Rb4OsO4 (C2/m)

This crystal was modelled from Cs4RuO4 (C2/m; itself a constructed crystal) by replacing Cs by Rb, then replacing Ru by Os.

VASP relaxed the cell in r2SCAN, with PBE PAW potentials (O, Rb_sv, Os), a 520 eV cutoff, Gaussian smearing of 0.02 eV. That geometry also served for G0W0@r2SCAN (VASP). A copy was also relaxed with PBEsol (Quantum ESPRESSO) and the machine-learned potential MACE-MPA-0+D3(BJ).

Computing times, on virtual CPUs of a shared Intel Xeon server
Method | k-points | One run
r2SCAN (VASP) | 5×5×5 | not given
r2SCAN (GPAW) | 5×5×5 | 7.9 min on 8 CPUs
PBEsol (Quantum ESPRESSO) | 5×5×5 | not given
TPSS (VASP) | 5×5×5 | not given
mBEEF (VASP) | 5×5×5 | not given
HSE06 (VASP) | 3×3×3 | not given
HSEsol (VASP) | 3×3×3 | not given
G0W0@r2SCAN (VASP) | 3×3×2 | not given
evGW0@r2SCAN (VASP) | 2×2×2 | not given
MACE-MPA-0+D3(BJ) | n/a | under 1 s on 1 CPU
One run is the wall time to compute the 9-atom cell from scratch, at fixed geometry with those k-points, plus any analysis of its bands, orbitals and charges, which differs between methods. Semilocal runs correct the energies, forces and stresses of HSE06 (VASP) for a coarse k-mesh, and a single run's time leaves them out.

The G0W0@r2SCAN gap is rough, as its basis and k-mesh aren't fully converged. Spin-orbit coupling is left out of the properties listed below, though the crystal holds Os. The spins were started parallel, and another order may lie lower.

Monoclinic, C2/m (No. 12), with a = 9.744 Å, b = 6.499 Å, c = 6.401 Å, β = 106.9°
O 8j (0.104, 0.207, 0.192)
Os 2a (0, 0, 0)
Rb 4i (0.190, 0, 0.588), 4i (0.378, 0, 0.143)

Os has 4 O at 1.91 Å.

Property | r2SCAN | G0W0@r2SCAN | PBEsol | MACE-MPA-0+D3(BJ)
Band gap (eV) | 0.77 | 2.60 | 0.36 | n/a
Formation energy (eV/atom) | −1.423 | n/a | −1.292 | −1.419
Spin moment per atom (μB) | 0.22 | n/a | 0.22 | n/a
Volume per atom (Å³) | 21.55 | n/a | 21.11 | 21.58
Bulk modulus (GPa) | n/a | n/a | n/a | 31

In r2SCAN the valence edge is mainly Os d and O p; the conduction edge is mainly Os d and O p. The self-consistent evGW0@r2SCAN in the program VASP gives a band gap of 2.94 eV.

At 0 K, MACE-MPA-0+D3(BJ) finds no imaginary vibration in a supercell of 72 atoms.